Relaxed structures from a DFT study of atomic I adsorbed on Al-terminated θ-CuAl2(001)

They can include metastable forms and reference structures, such as a clean host or a free molecule. Learned potentials proposed many of the starting structures, and made any amorphous part.

A slab (Al64Cu24I), relaxed in rev-vdW-DF2 with the first 48 atoms held:
89
Lattice="12.0884 0 0 0 12.0884 0 0 0 22.5" pbc="T T F"
Al 3.979 0.957 6
Al 10.023 0.957 6
Al 0.957 2.065 6
Al 7.001 2.065 6
Al 5.088 3.979 6
Al 11.132 3.979 6
Al 2.065 5.088 6
Al 8.11 5.088 6
Al 3.979 7.001 6
Al 10.023 7.001 6
Al 0.957 8.11 6
Al 7.001 8.11 6
Al 5.088 10.023 6
Al 11.132 10.023 6
Al 2.065 11.132 6
Al 8.11 11.132 6
Cu 0 0 7.218
Cu 6.044 0 7.218
Cu 3.022 3.022 7.218
Cu 9.066 3.022 7.218
Cu 0 6.044 7.218
Cu 6.044 6.044 7.218
Cu 3.022 9.066 7.218
Cu 9.066 9.066 7.218
Al 2.065 0.957 8.435
Al 8.11 0.957 8.435
Al 5.088 2.065 8.435
Al 11.132 2.065 8.435
Al 0.957 3.979 8.435
Al 7.001 3.979 8.435
Al 3.979 5.088 8.435
Al 10.023 5.088 8.435
Al 2.065 7.001 8.435
Al 8.11 7.001 8.435
Al 5.088 8.11 8.435
Al 11.132 8.11 8.435
Al 0.957 10.023 8.435
Al 7.001 10.023 8.435
Al 3.979 11.132 8.435
Al 10.023 11.132 8.435
Cu 0 0 9.653
Cu 6.044 0 9.653
Cu 3.022 3.022 9.653
Cu 9.066 3.022 9.653
Cu 0 6.044 9.653
Cu 6.044 6.044 9.653
Cu 3.022 9.066 9.653
Cu 9.066 9.066 9.653
Al 5.131 3.935 10.735
Al 0.913 8.153 10.735
Al 3.964 0.945 10.818
Al 10.011 0.945 10.812
Al 0.938 2.067 10.817
Al 7.006 2.06 10.826
Al 11.134 3.96 10.817
Al 8.122 5.102 10.818
Al 10.011 6.987 10.818
Al 6.999 8.128 10.817
Al 5.106 10.021 10.817
Al 11.127 10.028 10.826
Al 2.08 11.144 10.818
Al 8.122 11.144 10.811
Al 2.081 5.104 10.873
Al 3.963 6.985 10.873
Cu 6.045 0.015 12.125
Cu 2.998 3.016 12.122
Cu 9.052 3.022 12.125
Cu 12.083 6.019 12.122
Cu 6.05 6.069 12.122
Cu 3.047 9.072 12.122
Cu 9.081 9.067 12.125
Cu 0 12.073 12.125
Al 2.086 0.916 13.11
Al 8.14 0.926 13.108
Al 11.104 2.037 13.132
Al 5.104 2.103 13.096
Al 0.857 3.879 13.084
Al 6.964 3.963 13.096
Al 4.095 4.971 13.066
Al 9.983 5.109 13.11
Al 8.149 6.981 13.111
Al 1.948 7.118 13.067
Al 11.17 8.126 13.095
Al 5.186 8.208 13.084
Al 0.941 9.986 13.096
Al 7.028 10.05 13.131
Al 3.958 11.171 13.111
Al 9.992 11.162 13.108
I 3.022 6.046 15.411

A slab (Al64Cu24I), relaxed in rev-vdW-DF2 with the first 48 atoms held:
89
Lattice="12.0884 0 0 0 12.0884 0 0 0 22.5" pbc="T T F"
Al 3.979 0.957 6
Al 10.023 0.957 6
Al 0.957 2.065 6
Al 7.001 2.065 6
Al 5.088 3.979 6
Al 11.132 3.979 6
Al 2.065 5.088 6
Al 8.11 5.088 6
Al 3.979 7.001 6
Al 10.023 7.001 6
Al 0.957 8.11 6
Al 7.001 8.11 6
Al 5.088 10.023 6
Al 11.132 10.023 6
Al 2.065 11.132 6
Al 8.11 11.132 6
Cu 0 0 7.218
Cu 6.044 0 7.218
Cu 3.022 3.022 7.218
Cu 9.066 3.022 7.218
Cu 0 6.044 7.218
Cu 6.044 6.044 7.218
Cu 3.022 9.066 7.218
Cu 9.066 9.066 7.218
Al 2.065 0.957 8.435
Al 8.11 0.957 8.435
Al 5.088 2.065 8.435
Al 11.132 2.065 8.435
Al 0.957 3.979 8.435
Al 7.001 3.979 8.435
Al 3.979 5.088 8.435
Al 10.023 5.088 8.435
Al 2.065 7.001 8.435
Al 8.11 7.001 8.435
Al 5.088 8.11 8.435
Al 11.132 8.11 8.435
Al 0.957 10.023 8.435
Al 7.001 10.023 8.435
Al 3.979 11.132 8.435
Al 10.023 11.132 8.435
Cu 0 0 9.653
Cu 6.044 0 9.653
Cu 3.022 3.022 9.653
Cu 9.066 3.022 9.653
Cu 0 6.044 9.653
Cu 6.044 6.044 9.653
Cu 3.022 9.066 9.653
Cu 9.066 9.066 9.653
Al 3.979 0.957 10.837
Al 10.006 0.957 10.813
Al 0.948 2.073 10.812
Al 6.993 2.091 10.792
Al 5.113 3.971 10.792
Al 11.142 3.968 10.808
Al 2.091 5.093 10.815
Al 3.979 6.984 10.813
Al 9.998 6.976 10.788
Al 0.944 8.117 10.82
Al 6.99 8.12 10.808
Al 5.095 10.014 10.812
Al 11.139 10.011 10.82
Al 2.079 11.146 10.815
Al 8.115 11.157 10.815
Al 8.099 5.077 10.878
Cu 6.037 0.016 12.128
Cu 3.038 3.014 12.128
Cu 9.052 3.053 12.133
Cu 0.025 6.037 12.121
Cu 6.075 6.03 12.133
Cu 3.017 9.057 12.127
Cu 9.059 9.091 12.121
Cu 12.079 12.083 12.127
Al 5.24 2.219 13.033
Al 2.089 0.92 13.101
Al 8.099 0.993 13.126
Al 11.142 2.091 13.104
Al 0.93 3.927 13.09
Al 4.015 5.077 13.126
Al 10.023 5.143 13.098
Al 2.144 6.929 13.083
Al 8.165 7.001 13.098
Al 5.113 8.12 13.104
Al 11.118 8.096 13.112
Al 0.892 9.959 13.084
Al 6.949 9.996 13.09
Al 3.942 11.156 13.101
Al 9.952 11.21 13.083
Al 7.105 4.083 13.423
I 7.553 4.529 15.965

A slab (Al64Cu24I), relaxed in rev-vdW-DF2 with the first 48 atoms held:
89
Lattice="12.0884 0 0 0 12.0884 0 0 0 22.5" pbc="T T F"
Al 3.979 0.957 6
Al 10.023 0.957 6
Al 0.957 2.065 6
Al 7.001 2.065 6
Al 5.088 3.979 6
Al 11.132 3.979 6
Al 2.065 5.088 6
Al 8.11 5.088 6
Al 3.979 7.001 6
Al 10.023 7.001 6
Al 0.957 8.11 6
Al 7.001 8.11 6
Al 5.088 10.023 6
Al 11.132 10.023 6
Al 2.065 11.132 6
Al 8.11 11.132 6
Cu 0 0 7.218
Cu 6.044 0 7.218
Cu 3.022 3.022 7.218
Cu 9.066 3.022 7.218
Cu 0 6.044 7.218
Cu 6.044 6.044 7.218
Cu 3.022 9.066 7.218
Cu 9.066 9.066 7.218
Al 2.065 0.957 8.435
Al 8.11 0.957 8.435
Al 5.088 2.065 8.435
Al 11.132 2.065 8.435
Al 0.957 3.979 8.435
Al 7.001 3.979 8.435
Al 3.979 5.088 8.435
Al 10.023 5.088 8.435
Al 2.065 7.001 8.435
Al 8.11 7.001 8.435
Al 5.088 8.11 8.435
Al 11.132 8.11 8.435
Al 0.957 10.023 8.435
Al 7.001 10.023 8.435
Al 3.979 11.132 8.435
Al 10.023 11.132 8.435
Cu 0 0 9.653
Cu 6.044 0 9.653
Cu 3.022 3.022 9.653
Cu 9.066 3.022 9.653
Cu 0 6.044 9.653
Cu 6.044 6.044 9.653
Cu 3.022 9.066 9.653
Cu 9.066 9.066 9.653
Al 3.971 0.948 10.812
Al 10.016 0.944 10.82
Al 0.951 2.09 10.815
Al 6.987 2.079 10.815
Al 5.087 3.979 10.837
Al 11.149 3.979 10.813
Al 2.073 5.113 10.791
Al 8.118 5.095 10.812
Al 3.953 6.993 10.792
Al 10.012 6.99 10.808
Al 6.976 8.115 10.815
Al 5.087 10.006 10.813
Al 11.156 9.998 10.788
Al 2.076 11.142 10.808
Al 8.122 11.139 10.82
Al 0.968 8.098 10.879
Cu 0.007 0.024 12.121
Cu 3.029 3.038 12.128
Cu 9.075 3.017 12.127
Cu 6.028 6.037 12.128
Cu 0.014 6.075 12.133
Cu 2.991 9.052 12.133
Cu 9.042 9.059 12.12
Cu 6.049 12.079 12.127
Al 3.825 5.24 13.032
Al 2.117 0.929 13.09
Al 8.173 0.893 13.084
Al 5.124 2.089 13.101
Al 11.203 2.143 13.083
Al 6.977 3.942 13.101
Al 0.967 4.014 13.125
Al 10.012 5.113 13.103
Al 8.137 6.949 13.09
Al 5.052 8.1 13.126
Al 11.132 8.166 13.098
Al 0.902 10.024 13.099
Al 6.924 9.952 13.083
Al 3.954 11.141 13.104
Al 10.036 11.119 13.112
Al 1.961 7.106 13.424
I 1.516 7.56 15.965
